Relaxed structures from a DFT study of these cases:
- bis(ethylcyclopentadienyl)ruthenium adsorbed on a full inhibitor layer of N,N-dimethylaniline (bound by PhNMe2 → C8H10N* + ½ H2; 1.9 per nm²) on bare Ru(0001)
- the reaction Ru(EtCp)2 → C14H17Ru* + H* (by C-H scission; Ru(EtCp)2 = bis(ethylcyclopentadienyl)ruthenium) at a full inhibitor layer of N,N-dimethylaniline (bound by PhNMe2 → C8H10N* + ½ H2; 1.9 per nm²) on bare Ru(0001)
- the reaction [C8H10N]* + Ru(EtCp)2 → EtCp* + [C8H10N]Ru(EtCp)* (Ru(EtCp)2 = bis(ethylcyclopentadienyl)ruthenium) at a full inhibitor layer of N,N-dimethylaniline (bound by PhNMe2 → C8H10N* + ½ H2; 1.9 per nm²) on bare Ru(0001)
- bis(ethylcyclopentadienyl)ruthenium adsorbed on a full inhibitor layer of N,N-dimethylaniline (bound by PhNMe2 → C8H10N* + ½ H2; 1.9 per nm²), less one molecule per cell, on bare Ru(0001)
- the reaction Ru(EtCp)2 → C14H17Ru* + H* (by C-H scission; Ru(EtCp)2 = bis(ethylcyclopentadienyl)ruthenium) at a full inhibitor layer of N,N-dimethylaniline (bound by PhNMe2 → C8H10N* + ½ H2; 1.9 per nm²), less one molecule per cell, on bare Ru(0001)

They can include metastable forms and reference structures, such as a clean host or a free molecule. Learned potentials proposed many of the starting structures, and made any amorphous part.

A slab (C38H48N3Ru101), relaxed in r2SCAN+rVV10 with the first 50 atoms held:
190
Lattice="13.485 0 0 -6.7425 11.6784 0 0 0 30" pbc="T T F"
Ru 0 1.557 6
Ru 2.697 1.557 6
Ru 5.394 1.557 6
Ru 8.091 1.557 6
Ru 10.788 1.557 6
Ru -1.349 3.893 6
Ru 1.348 3.893 6
Ru 4.045 3.893 6
Ru 6.742 3.893 6
Ru 9.439 3.893 6
Ru -2.697 6.229 6
Ru 0 6.229 6
Ru 2.697 6.229 6
Ru 5.394 6.229 6
Ru 8.091 6.229 6
Ru -4.046 8.564 6
Ru -1.349 8.564 6
Ru 1.348 8.564 6
Ru 4.045 8.564 6
Ru 6.742 8.564 6
Ru -5.394 10.9 6
Ru -2.697 10.9 6
Ru 0 10.9 6
Ru 2.697 10.9 6
Ru 5.394 10.9 6
Ru 1.348 0.779 8.126
Ru 4.045 0.779 8.126
Ru 6.742 0.779 8.126
Ru 9.439 0.779 8.126
Ru 12.136 0.779 8.126
Ru 0 3.114 8.126
Ru 2.697 3.114 8.126
Ru 5.394 3.114 8.126
Ru 8.091 3.114 8.126
Ru 10.788 3.114 8.126
Ru -1.349 5.45 8.126
Ru 1.348 5.45 8.126
Ru 4.045 5.45 8.126
Ru 6.742 5.45 8.126
Ru 9.439 5.45 8.126
Ru -2.697 7.786 8.126
Ru 0 7.786 8.126
Ru 2.697 7.786 8.126
Ru 5.394 7.786 8.126
Ru 8.091 7.786 8.126
Ru -4.046 10.121 8.126
Ru -1.349 10.121 8.126
Ru 1.348 10.121 8.126
Ru 4.045 10.121 8.126
Ru 6.742 10.121 8.126
Ru 8.094 1.537 10.231
Ru -0.003 1.558 10.226
Ru 2.707 1.571 10.235
Ru 5.404 1.566 10.24
Ru 10.788 1.557 10.245
Ru 1.336 3.901 10.244
Ru 6.744 3.904 10.245
Ru 9.435 3.873 10.221
Ru -2.67 6.244 10.232
Ru 2.695 6.228 10.248
Ru 5.403 6.232 10.219
Ru 8.069 6.235 10.233
Ru -1.338 8.569 10.238
Ru 1.346 8.571 10.248
Ru 4.05 8.557 10.244
Ru -0.002 10.896 10.246
Ru -1.359 3.886 10.256
Ru 4.048 3.889 10.259
Ru 0.012 6.23 10.254
Ru 6.748 8.549 10.286
Ru -4.04 8.564 10.253
Ru -5.386 10.897 10.26
Ru -2.702 10.894 10.264
Ru 2.701 10.887 10.263
Ru 5.401 10.899 10.255
Ru 1.321 0.78 12.299
Ru 4.093 0.778 12.323
Ru 6.729 0.786 12.264
Ru 9.44 0.777 12.276
Ru 12.109 0.793 12.284
Ru 5.402 3.13 12.281
Ru 10.742 3.107 12.345
Ru 1.359 5.448 12.286
Ru 9.488 5.443 12.262
Ru -1.352 5.478 12.271
Ru 4.105 5.456 12.27
Ru -2.715 7.797 12.334
Ru 2.719 7.753 12.306
Ru -1.324 10.14 12.274
Ru 4.102 10.129 12.314
Ru 6.778 10.112 12.283
Ru 8.064 3.047 12.352
Ru -0.053 3.128 12.386
Ru 2.723 3.186 12.365
Ru 6.743 5.426 12.351
Ru 0.012 7.755 12.415
Ru 5.4 7.813 12.373
Ru 8.137 7.774 12.375
Ru -4.026 10.184 12.361
Ru 1.325 10.175 12.41
C 8.871 5.708 14.332
C 1.094 1.026 14.441
C 2.453 1.463 14.384
C 0.042 2.04 14.43
C 10.092 3.476 14.418
C 1.741 3.831 14.413
C 10.077 4.938 14.369
C 7.558 5.06 14.363
C -3.243 7.705 14.394
C 5.222 8.573 14.372
C 2.813 9.159 14.418
C -3.527 10.803 14.364
N 3.553 0.557 14.464
C 8.776 2.848 14.478
C 2.782 2.862 14.47
C 0.347 3.435 14.489
C 7.576 3.605 14.47
N 8.877 7.153 14.486
C 1.092 7.368 14.471
C 2.498 7.76 14.453
C 0.051 8.33 14.53
N 4.165 9.616 14.453
C 0.404 9.73 14.479
C 1.767 10.152 14.515
H 2.015 4.831 14.739
H -2.479 5.419 14.656
H 6.144 9.077 14.678
H -2.608 10.293 14.663
H -0.939 1.718 14.771
H 8.722 1.823 14.835
H 6.665 3.13 14.822
H -0.338 10.441 14.82
H 0.867 0.057 14.867
H 3.741 3.163 14.858
H -0.365 4.124 14.933
H 6.779 5.559 14.933
H 0.861 6.381 14.852
H 3.215 7.07 14.883
H -3.287 8.682 14.852
H 1.997 11.135 14.899
H -2.559 7.11 15.014
H -0.894 8.061 14.98
H 10.859 3.04 15.06
H 5.038 7.766 15.096
H -4.303 10.536 15.099
H 3.858 11.58 15.192
H 5.504 10.981 15.255
H 5.391 0.227 15.388
C 4.463 10.7 15.406
H 4.734 5.121 15.545
C 4.507 0.838 15.552
H 4.824 1.876 15.556
H 7.169 7.247 15.748
C 8.195 7.604 15.712
H 8.187 8.693 15.715
H 4.312 10.369 16.439
H 4.057 0.587 16.52
C 4.751 4.781 16.575
H 8.737 7.243 16.597
H 2.593 4.354 17.017
H 3.306 8.333 16.963
H 6.931 4.831 17.102
H 0.981 8.065 17.33
C 3.619 4.38 17.352
C 5.913 4.625 17.395
H 5.959 8.506 17.438
H 1.271 6.333 17.453
C 3.805 8.078 17.886
C 0.898 7.204 17.996
C 5.211 8.161 18.135
H -0.161 7.052 18.209
Ru 4.573 6.083 18.314
C 4.069 3.973 18.647
C 5.492 4.131 18.667
C 3.161 7.584 19.065
C 1.69 7.414 19.28
H 3.05 2.332 19.513
H 6.142 3.911 19.499
C 5.445 7.717 19.472
H 2.207 3.859 19.646
C 3.198 3.4 19.72
H 1.309 8.304 19.797
H 1.529 6.575 19.965
C 4.184 7.361 20.04
H 6.403 7.665 19.966
H 4.02 7.005 21.046
C 3.748 3.565 21.13
H 4.697 3.041 21.249
H 3.918 4.619 21.354
H 3.054 3.162 21.868

A slab (C38H48N3Ru101), relaxed in r2SCAN+rVV10 with the first 50 atoms held:
190
Lattice="13.485 0 0 -6.7425 11.6784 0 0 0 30" pbc="T T F"
Ru 0 1.557 6
Ru 2.697 1.557 6
Ru 5.394 1.557 6
Ru 8.091 1.557 6
Ru 10.788 1.557 6
Ru -1.349 3.893 6
Ru 1.348 3.893 6
Ru 4.045 3.893 6
Ru 6.742 3.893 6
Ru 9.439 3.893 6
Ru -2.697 6.229 6
Ru 0 6.229 6
Ru 2.697 6.229 6
Ru 5.394 6.229 6
Ru 8.091 6.229 6
Ru -4.046 8.564 6
Ru -1.349 8.564 6
Ru 1.348 8.564 6
Ru 4.045 8.564 6
Ru 6.742 8.564 6
Ru -5.394 10.9 6
Ru -2.697 10.9 6
Ru 0 10.9 6
Ru 2.697 10.9 6
Ru 5.394 10.9 6
Ru 1.348 0.779 8.126
Ru 4.045 0.779 8.126
Ru 6.742 0.779 8.126
Ru 9.439 0.779 8.126
Ru 12.136 0.779 8.126
Ru 0 3.114 8.126
Ru 2.697 3.114 8.126
Ru 5.394 3.114 8.126
Ru 8.091 3.114 8.126
Ru 10.788 3.114 8.126
Ru -1.349 5.45 8.126
Ru 1.348 5.45 8.126
Ru 4.045 5.45 8.126
Ru 6.742 5.45 8.126
Ru 9.439 5.45 8.126
Ru -2.697 7.786 8.126
Ru 0 7.786 8.126
Ru 2.697 7.786 8.126
Ru 5.394 7.786 8.126
Ru 8.091 7.786 8.126
Ru -4.046 10.121 8.126
Ru -1.349 10.121 8.126
Ru 1.348 10.121 8.126
Ru 4.045 10.121 8.126
Ru 6.742 10.121 8.126
Ru 8.094 1.537 10.231
Ru -0.004 1.558 10.225
Ru 2.707 1.571 10.235
Ru 5.404 1.566 10.241
Ru 10.788 1.557 10.244
Ru 1.335 3.901 10.243
Ru 6.744 3.904 10.245
Ru 9.435 3.874 10.221
Ru -2.67 6.244 10.232
Ru 2.696 6.227 10.247
Ru 5.403 6.232 10.219
Ru 8.07 6.236 10.232
Ru -1.338 8.569 10.238
Ru 1.345 8.57 10.249
Ru 4.05 8.557 10.244
Ru -0.002 10.897 10.245
Ru -1.358 3.886 10.254
Ru 4.048 3.888 10.259
Ru 0.012 6.231 10.254
Ru 6.748 8.548 10.286
Ru -4.041 8.565 10.253
Ru -5.386 10.897 10.26
Ru -2.702 10.894 10.263
Ru 2.7 10.886 10.263
Ru 5.401 10.898 10.254
Ru 1.32 0.78 12.299
Ru 4.093 0.777 12.325
Ru 6.729 0.786 12.265
Ru 9.44 0.778 12.276
Ru 12.109 0.793 12.283
Ru 5.401 3.131 12.281
Ru 10.743 3.107 12.343
Ru 1.36 5.448 12.286
Ru 9.488 5.443 12.262
Ru -1.353 5.477 12.271
Ru 4.106 5.456 12.269
Ru -2.715 7.797 12.333
Ru 2.719 7.751 12.305
Ru -1.326 10.141 12.274
Ru 4.101 10.128 12.314
Ru 6.778 10.112 12.284
Ru 8.064 3.047 12.352
Ru -0.056 3.127 12.385
Ru 2.724 3.185 12.361
Ru 6.744 5.426 12.351
Ru 0.015 7.754 12.418
Ru 5.4 7.812 12.373
Ru 8.138 7.775 12.376
Ru -4.026 10.184 12.359
Ru 1.324 10.177 12.409
C 8.873 5.709 14.331
C 1.087 1.03 14.44
C 2.448 1.462 14.38
C 0.039 2.047 14.433
C 10.091 3.475 14.416
C 1.744 3.834 14.404
C 10.078 4.937 14.368
C 7.559 5.062 14.362
C -3.238 7.703 14.393
C 5.218 8.567 14.373
C 2.809 9.158 14.414
C -3.534 10.802 14.363
N 3.548 0.555 14.467
C 8.773 2.849 14.478
C 2.782 2.861 14.464
C 0.349 3.441 14.486
C 7.575 3.607 14.47
N 8.88 7.154 14.487
C 1.083 7.372 14.479
C 2.49 7.758 14.452
C 0.045 8.337 14.536
N 4.163 9.613 14.452
C 0.401 9.736 14.483
C 1.766 10.153 14.513
H 2.019 4.835 14.723
H -2.477 5.415 14.655
H 6.14 9.068 14.682
H -2.618 10.29 14.668
H -0.942 1.729 14.777
H 8.717 1.824 14.834
H 6.663 3.133 14.822
H 3.743 3.159 14.849
H -0.338 10.45 14.824
H 0.859 0.063 14.87
H -0.361 4.135 14.927
H 6.782 5.563 14.933
H 0.851 6.387 14.864
H 3.206 7.071 14.887
H -3.278 8.679 14.854
H 2 11.135 14.898
H -2.555 7.104 15.009
H -0.903 8.07 14.98
H 10.859 3.035 15.055
H 5.03 7.76 15.095
H -4.313 10.536 15.096
H 3.861 11.577 15.19
H 5.504 10.972 15.261
H 5.361 0.204 15.439
C 4.461 10.695 15.407
H 4.734 5.176 15.502
C 4.482 0.83 15.574
H 4.811 1.865 15.578
C 8.205 7.604 15.718
H 8.194 8.693 15.72
H 7.179 7.245 15.759
H 4.304 10.364 16.439
H 4.003 0.595 16.532
C 4.725 4.823 16.528
H 8.754 7.244 16.599
H 2.548 4.436 16.923
H 3.256 8.359 16.979
H 6.895 4.841 17.104
C 3.569 4.432 17.276
H 0.932 8.046 17.344
C 5.869 4.638 17.371
H 5.914 8.52 17.436
H 1.218 6.314 17.474
C 3.76 8.095 17.896
C 0.852 7.189 18.016
C 5.169 8.173 18.137
H -0.206 7.041 18.238
Ru 4.53 6.098 18.282
H 2.374 1.774 18.42
C 3.984 4.009 18.578
C 5.41 4.137 18.629
C 3.124 7.576 19.071
C 1.654 7.4 19.294
H 3.791 1.384 19.396
C 2.849 1.936 19.391
H 6.03 3.905 19.483
C 5.414 7.697 19.462
C 3.092 3.429 19.627
H 2.136 3.96 19.624
H 1.275 8.288 19.814
H 6.379 7.616 19.939
H 1.502 6.561 19.98
C 4.157 7.328 20.033
H 2.201 1.513 20.161
H 3.538 3.585 20.614
H 4.003 6.92 21.022

A slab (C38H48N3Ru101), relaxed in r2SCAN+rVV10 with the first 50 atoms held:
190
Lattice="13.485 0 0 -6.7425 11.6784 0 0 0 30" pbc="T T F"
Ru 0 1.557 6
Ru 2.697 1.557 6
Ru 5.394 1.557 6
Ru 8.091 1.557 6
Ru 10.788 1.557 6
Ru -1.349 3.893 6
Ru 1.348 3.893 6
Ru 4.045 3.893 6
Ru 6.742 3.893 6
Ru 9.439 3.893 6
Ru -2.697 6.229 6
Ru 0 6.229 6
Ru 2.697 6.229 6
Ru 5.394 6.229 6
Ru 8.091 6.229 6
Ru -4.046 8.564 6
Ru -1.349 8.564 6
Ru 1.348 8.564 6
Ru 4.045 8.564 6
Ru 6.742 8.564 6
Ru -5.394 10.9 6
Ru -2.697 10.9 6
Ru 0 10.9 6
Ru 2.697 10.9 6
Ru 5.394 10.9 6
Ru 1.348 0.779 8.126
Ru 4.045 0.779 8.126
Ru 6.742 0.779 8.126
Ru 9.439 0.779 8.126
Ru 12.136 0.779 8.126
Ru 0 3.114 8.126
Ru 2.697 3.114 8.126
Ru 5.394 3.114 8.126
Ru 8.091 3.114 8.126
Ru 10.788 3.114 8.126
Ru -1.349 5.45 8.126
Ru 1.348 5.45 8.126
Ru 4.045 5.45 8.126
Ru 6.742 5.45 8.126
Ru 9.439 5.45 8.126
Ru -2.697 7.786 8.126
Ru 0 7.786 8.126
Ru 2.697 7.786 8.126
Ru 5.394 7.786 8.126
Ru 8.091 7.786 8.126
Ru -4.046 10.121 8.126
Ru -1.349 10.121 8.126
Ru 1.348 10.121 8.126
Ru 4.045 10.121 8.126
Ru 6.742 10.121 8.126
Ru 8.094 1.534 10.229
Ru -0.017 1.568 10.238
Ru 2.705 1.564 10.213
Ru 5.4 1.565 10.25
Ru -1.365 3.885 10.243
Ru 1.348 3.902 10.246
Ru 6.732 3.902 10.234
Ru 9.435 3.87 10.221
Ru -2.668 6.238 10.225
Ru 0.002 6.231 10.231
Ru 2.704 6.229 10.249
Ru 5.394 6.226 10.241
Ru 8.073 6.225 10.24
Ru -4.04 8.551 10.243
Ru -1.341 8.569 10.228
Ru 1.343 8.571 10.241
Ru 4.051 8.56 10.246
Ru -5.393 10.877 10.244
Ru -0.004 10.894 10.244
Ru 10.797 1.554 10.254
Ru 4.042 3.903 10.268
Ru 6.748 8.538 10.291
Ru -2.702 10.894 10.252
Ru 2.705 10.89 10.264
Ru 5.407 10.91 10.257
Ru 1.338 0.737 12.286
Ru 4.061 0.773 12.323
Ru 6.725 0.776 12.261
Ru 9.437 0.777 12.275
Ru 8.05 3.039 12.334
Ru 2.668 3.073 12.316
Ru 5.394 3.09 12.28
Ru 10.736 3.105 12.339
Ru 6.783 5.423 12.328
Ru 9.491 5.425 12.255
Ru -1.327 5.477 12.267
Ru 1.307 5.473 12.282
Ru -2.704 7.771 12.32
Ru 2.71 7.776 12.284
Ru -4.009 10.14 12.323
Ru -1.332 10.137 12.269
Ru 6.793 10.083 12.285
Ru 4.1 10.151 12.329
Ru 12.16 0.801 12.382
Ru -0.039 3.15 12.362
Ru 0.001 7.767 12.412
Ru 5.385 7.82 12.357
Ru 8.151 7.754 12.375
Ru 1.325 10.173 12.394
Ru 4.107 5.435 12.453
H 2.707 4.713 13.207
C 2.091 1.149 14.335
C 8.915 5.651 14.331
C 5.201 8.598 14.348
C -3.501 10.677 14.323
C 0.827 0.484 14.414
N 3.364 0.458 14.415
C -0.438 1.233 14.425
C 2.192 2.599 14.37
C 10.03 3.376 14.41
C 10.092 4.837 14.375
C 7.587 5.044 14.362
C -3.167 7.621 14.388
C 2.46 7.811 14.405
C 2.784 9.195 14.375
C -0.305 2.68 14.515
C 8.701 2.791 14.452
C 0.941 3.313 14.487
C 7.539 3.592 14.454
N 8.944 7.098 14.485
C 1.061 7.414 14.458
C 0.026 8.384 14.526
N 4.14 9.631 14.482
C 0.387 9.785 14.47
C 1.753 10.197 14.494
C 4.511 5.199 14.631
H 6.125 9.118 14.628
H -2.518 10.284 14.602
H 5.104 4.284 14.694
H -2.444 5.27 14.672
H -5.95 11.121 14.719
H 8.613 1.767 14.807
H 6.618 3.14 14.807
H 0.986 4.342 14.817
H 5.196 6.023 14.792
H 0.845 6.423 14.841
H 3.202 7.135 14.782
H -0.347 10.507 14.812
H 3.026 3.019 14.91
H -1.118 3.256 14.921
H -3.167 8.587 14.874
H 2.002 11.183 14.86
H 12.25 0.819 15.031
H 6.849 5.555 14.969
H -2.481 6.988 14.962
H -0.917 8.124 14.981
H 10.742 2.876 15.06
H 5.054 7.81 15.097
H -4.216 10.304 15.072
H 5.181 0.373 15.426
C 4.221 0.873 15.536
H 4.407 1.944 15.516
H 2.488 5.366 15.552
H 3.811 11.417 15.594
H 7.203 7.289 15.686
C 8.252 7.571 15.698
H 8.31 8.658 15.72
C 4.355 10.477 15.671
H 5.417 10.692 15.749
C 3.526 5.177 15.831
H 3.525 4.179 16.277
H 3.761 0.59 16.492
H 8.735 7.164 16.596
H 4.038 9.929 16.565
C 3.887 6.162 16.915
H 6.085 5.841 17.217
H 1.945 7.194 17.319
H 5.643 3.526 17.388
C 5.189 6.388 17.472
C 3 7.101 17.535
H 5.906 1.782 17.553
H 3.492 2.427 17.974
C 5.632 2.692 18.091
C 5.105 7.46 18.416
C 3.745 7.899 18.457
C 4.261 2.551 18.744
H 6.409 2.877 18.835
H 5.922 7.862 18.995
Ru 3.845 5.814 19.08
H 3.351 8.692 19.075
H 1.673 3.871 19.227
H 4.238 1.631 19.342
C 3.867 3.698 19.621
C 2.54 4.213 19.774
C 4.708 4.431 20.52
H 5.771 4.292 20.65
C 2.561 5.252 20.753
H 1.715 5.835 21.081
C 3.905 5.386 21.216
H 4.255 6.088 21.957

A slab (C38H48N3Ru101), relaxed in r2SCAN+rVV10 with the first 50 atoms held:
190
Lattice="13.485 0 0 -6.7425 11.6784 0 0 0 30" pbc="T T F"
Ru 0 1.557 6
Ru 2.697 1.557 6
Ru 5.394 1.557 6
Ru 8.091 1.557 6
Ru 10.788 1.557 6
Ru -1.349 3.893 6
Ru 1.348 3.893 6
Ru 4.045 3.893 6
Ru 6.742 3.893 6
Ru 9.439 3.893 6
Ru -2.697 6.229 6
Ru 0 6.229 6
Ru 2.697 6.229 6
Ru 5.394 6.229 6
Ru 8.091 6.229 6
Ru -4.046 8.564 6
Ru -1.349 8.564 6
Ru 1.348 8.564 6
Ru 4.045 8.564 6
Ru 6.742 8.564 6
Ru -5.394 10.9 6
Ru -2.697 10.9 6
Ru 0 10.9 6
Ru 2.697 10.9 6
Ru 5.394 10.9 6
Ru 1.348 0.779 8.126
Ru 4.045 0.779 8.126
Ru 6.742 0.779 8.126
Ru 9.439 0.779 8.126
Ru 12.136 0.779 8.126
Ru 0 3.114 8.126
Ru 2.697 3.114 8.126
Ru 5.394 3.114 8.126
Ru 8.091 3.114 8.126
Ru 10.788 3.114 8.126
Ru -1.349 5.45 8.126
Ru 1.348 5.45 8.126
Ru 4.045 5.45 8.126
Ru 6.742 5.45 8.126
Ru 9.439 5.45 8.126
Ru -2.697 7.786 8.126
Ru 0 7.786 8.126
Ru 2.697 7.786 8.126
Ru 5.394 7.786 8.126
Ru 8.091 7.786 8.126
Ru -4.046 10.121 8.126
Ru -1.349 10.121 8.126
Ru 1.348 10.121 8.126
Ru 4.045 10.121 8.126
Ru 6.742 10.121 8.126
Ru 8.093 1.534 10.229
Ru -0.017 1.569 10.238
Ru 2.705 1.564 10.213
Ru -1.365 3.885 10.243
Ru 1.347 3.902 10.245
Ru 6.733 3.902 10.234
Ru 9.435 3.87 10.221
Ru -2.669 6.238 10.225
Ru 0.002 6.232 10.231
Ru 2.703 6.23 10.248
Ru 5.394 6.227 10.241
Ru 8.073 6.226 10.24
Ru -4.04 8.551 10.243
Ru -1.341 8.569 10.229
Ru 1.343 8.571 10.241
Ru 4.051 8.56 10.246
Ru -5.393 10.878 10.244
Ru -0.004 10.894 10.244
Ru 5.4 1.565 10.25
Ru 10.797 1.553 10.254
Ru 4.042 3.902 10.267
Ru 6.748 8.538 10.291
Ru -2.702 10.894 10.252
Ru 2.705 10.89 10.264
Ru 5.407 10.91 10.258
Ru 1.338 0.737 12.286
Ru 4.062 0.773 12.324
Ru 6.725 0.776 12.262
Ru 9.437 0.777 12.275
Ru 8.049 3.039 12.334
Ru 2.668 3.073 12.314
Ru 5.394 3.09 12.28
Ru 10.737 3.104 12.336
Ru 6.784 5.424 12.327
Ru 9.492 5.425 12.256
Ru -1.328 5.477 12.267
Ru 1.307 5.475 12.282
Ru -2.705 7.771 12.321
Ru 2.709 7.776 12.283
Ru -4.01 10.141 12.323
Ru -1.333 10.137 12.269
Ru 6.792 10.083 12.285
Ru 4.099 10.15 12.329
Ru 12.158 0.802 12.382
Ru -0.039 3.152 12.362
Ru 4.106 5.434 12.447
Ru 0.001 7.766 12.412
Ru 5.385 7.821 12.357
Ru 8.15 7.755 12.376
Ru 1.325 10.173 12.393
H 2.708 4.714 13.205
C 2.09 1.151 14.334
C 8.914 5.651 14.332
C -3.505 10.678 14.324
C 0.825 0.489 14.415
N 3.362 0.458 14.417
C -0.437 1.242 14.424
C 2.194 2.6 14.368
C 10.033 3.377 14.407
C 10.093 4.839 14.374
C 7.588 5.042 14.361
C -3.172 7.623 14.389
C 2.458 7.809 14.403
C 5.199 8.595 14.35
C 2.782 9.194 14.373
C -0.302 2.689 14.516
C 8.705 2.791 14.452
C 0.946 3.318 14.487
C 7.542 3.59 14.456
N 8.94 7.097 14.489
C 1.06 7.412 14.459
C 0.024 8.382 14.527
N 4.138 9.63 14.48
C 0.384 9.783 14.472
C 1.75 10.196 14.494
C 4.514 5.198 14.619
H 6.122 9.116 14.632
H -2.523 10.283 14.604
H 5.111 4.286 14.683
H -2.443 5.273 14.671
H -5.956 11.126 14.72
H 8.62 1.766 14.805
H 6.622 3.136 14.809
H 0.996 4.347 14.817
H 5.197 6.024 14.775
H 0.845 6.421 14.842
H 3.201 7.133 14.779
H -0.351 10.504 14.811
H 3.032 3.018 14.904
H -1.113 3.267 14.922
H -3.172 8.589 14.874
H 1.998 11.181 14.862
H 12.247 0.83 15.027
H 6.849 5.553 14.965
H -2.485 6.991 14.963
H -0.92 8.121 14.981
H 10.749 2.876 15.052
H 5.05 7.809 15.102
H -4.222 10.305 15.071
H 5.166 0.358 15.454
C 4.209 0.869 15.548
H 4.406 1.939 15.528
H 2.504 5.392 15.573
H 3.814 11.428 15.57
H 7.207 7.269 15.709
C 8.253 7.565 15.707
H 8.298 8.652 15.726
C 4.353 10.487 15.66
H 5.416 10.698 15.74
C 3.542 5.175 15.83
H 3.527 4.171 16.263
H 3.733 0.594 16.498
H 8.75 7.165 16.601
H 4.031 9.95 16.559
C 3.954 6.131 16.918
H 6.098 5.587 17.292
H 2.117 7.365 17.255
C 5.254 6.223 17.52
C 3.15 7.165 17.504
H 5.583 3.333 17.618
H 5.651 1.572 17.805
H 3.283 2.449 17.969
C 5.414 2.509 18.314
C 5.25 7.302 18.459
C 3.944 7.884 18.452
C 3.975 2.512 18.816
H 6.122 2.621 19.137
H 1.473 4.047 19.055
Ru 3.793 5.806 19.072
H 6.083 7.615 19.071
H 3.615 8.714 19.059
H 3.799 1.609 19.415
C 3.606 3.707 19.638
C 2.315 4.33 19.67
C 4.426 4.392 20.596
C 2.339 5.384 20.635
H 5.46 4.172 20.817
H 1.517 6.04 20.88
C 3.646 5.421 21.209
H 3.989 6.11 21.966

A slab (C30H38N2Ru101), relaxed in r2SCAN+rVV10 with the first 50 atoms held:
171
Lattice="13.485 0 0 -6.7425 11.6784 0 0 0 27.5" pbc="T T F"
Ru 0 1.557 6
Ru 2.697 1.557 6
Ru 5.394 1.557 6
Ru 8.091 1.557 6
Ru 10.788 1.557 6
Ru -1.349 3.893 6
Ru 1.348 3.893 6
Ru 4.045 3.893 6
Ru 6.742 3.893 6
Ru 9.439 3.893 6
Ru -2.697 6.229 6
Ru 0 6.229 6
Ru 2.697 6.229 6
Ru 5.394 6.229 6
Ru 8.091 6.229 6
Ru -4.046 8.564 6
Ru -1.349 8.564 6
Ru 1.348 8.564 6
Ru 4.045 8.564 6
Ru 6.742 8.564 6
Ru -5.394 10.9 6
Ru -2.697 10.9 6
Ru 0 10.9 6
Ru 2.697 10.9 6
Ru 5.394 10.9 6
Ru 1.348 0.779 8.126
Ru 4.045 0.779 8.126
Ru 6.742 0.779 8.126
Ru 9.439 0.779 8.126
Ru 12.136 0.779 8.126
Ru 0 3.114 8.126
Ru 2.697 3.114 8.126
Ru 5.394 3.114 8.126
Ru 8.091 3.114 8.126
Ru 10.788 3.114 8.126
Ru -1.349 5.45 8.126
Ru 1.348 5.45 8.126
Ru 4.045 5.45 8.126
Ru 6.742 5.45 8.126
Ru 9.439 5.45 8.126
Ru -2.697 7.786 8.126
Ru 0 7.786 8.126
Ru 2.697 7.786 8.126
Ru 5.394 7.786 8.126
Ru 8.091 7.786 8.126
Ru -4.046 10.121 8.126
Ru -1.349 10.121 8.126
Ru 1.348 10.121 8.126
Ru 4.045 10.121 8.126
Ru 6.742 10.121 8.126
Ru 8.093 1.54 10.207
Ru 0.005 1.558 10.234
Ru 2.713 1.568 10.246
Ru 1.34 3.894 10.242
Ru 6.756 3.908 10.246
Ru 9.443 3.909 10.241
Ru -2.698 6.223 10.247
Ru 2.7 6.221 10.247
Ru 5.395 6.23 10.22
Ru -4.046 8.547 10.227
Ru -1.347 8.563 10.245
Ru 1.346 8.571 10.239
Ru 4.05 8.563 10.237
Ru 0.001 10.904 10.236
Ru 5.396 1.556 10.26
Ru 10.784 1.556 10.257
Ru -1.356 3.895 10.253
Ru 4.056 3.89 10.263
Ru 0.002 6.221 10.258
Ru 8.091 6.213 10.255
Ru 6.739 8.548 10.26
Ru -5.384 10.904 10.254
Ru -2.699 10.9 10.257
Ru 2.697 10.896 10.253
Ru 5.4 10.909 10.253
Ru 1.328 0.763 12.323
Ru 6.767 0.823 12.27
Ru 9.434 0.822 12.282
Ru 12.094 0.816 12.287
Ru 5.444 3.134 12.291
Ru 8.107 3.114 12.295
Ru 10.767 3.098 12.287
Ru -1.333 5.431 12.32
Ru 1.34 5.434 12.28
Ru 6.757 5.435 12.34
Ru 4.11 5.459 12.277
Ru 2.723 7.749 12.298
Ru -2.692 7.846 12.29
Ru 8.108 7.794 12.296
Ru -4.031 10.128 12.322
Ru -1.328 10.126 12.272
Ru 4.089 10.146 12.31
Ru 6.775 10.097 12.271
Ru 4.093 0.728 12.368
Ru -0.049 3.123 12.405
Ru 2.751 3.191 12.387
Ru 0.014 7.767 12.377
Ru 5.402 7.818 12.36
Ru 1.322 10.176 12.392
Ru 9.364 5.437 12.667
H -2.515 6.403 13.258
C 5.223 8.622 14.342
C 2.393 1.278 14.373
C 1.932 3.724 14.448
C 2.51 7.738 14.445
C 2.793 9.143 14.397
N 4.136 9.634 14.439
C -3.759 10.567 14.368
N 3.424 0.289 14.54
C 0.998 0.989 14.461
C 0.054 2.105 14.471
C 2.862 2.651 14.451
C 0.504 3.458 14.495
Ru 8.059 4.293 14.518
C 1.117 7.313 14.458
C 0.048 8.244 14.518
C 0.366 9.651 14.462
C 1.72 10.108 14.499
H 8.377 8.317 14.566
H 6.134 9.154 14.637
C 9.681 5.53 14.745
H -0.943 1.892 14.847
H 5.741 2.47 14.755
H 3.848 2.833 14.848
H 2.285 4.678 14.827
H 0.908 6.303 14.797
H -2.966 9.934 14.779
H -0.401 10.353 14.776
H 0.678 0.046 14.886
H -2.186 3.977 14.903
H -0.134 4.219 14.926
H 3.25 7.066 14.862
H -0.909 7.933 14.921
H 1.926 11.095 14.887
H 4.616 5.072 15.023
H -4.655 10.382 14.971
H 5.078 7.82 15.076
C -2.532 4.956 15.209
H 7.455 7.024 15.285
H 5.424 11.013 15.307
H 3.751 11.537 15.297
H 8.139 1.505 15.366
C 6.457 2.972 15.393
C 4.399 10.675 15.445
C 9.539 6.783 15.506
C 8.332 7.655 15.462
C 7.745 2.451 15.704
H -1.658 11.524 15.747
C 4.166 0.424 15.811
H 4.424 1.454 16.031
C 6.33 4.272 15.983
C 5.115 5.136 16.001
C -1.974 5.788 16.144
H 5.43 6.176 16.118
C -2.852 6.914 16.328
C 8.413 3.408 16.522
H 4.275 10.268 16.456
H 3.549 0.03 16.627
H 7.242 9.14 16.619
C 7.534 4.518 16.701
H -1.047 5.631 16.683
C 8.13 8.508 16.709
H 9.413 3.324 16.917
H -4.5 9.161 16.895
H 3.801 3.74 17.04
H -2.679 7.715 17.037
C 4.155 4.768 17.135
H 3.281 5.424 17.133
H 7.763 5.421 17.248
H 8.003 7.875 17.591
H 4.648 4.865 18.105
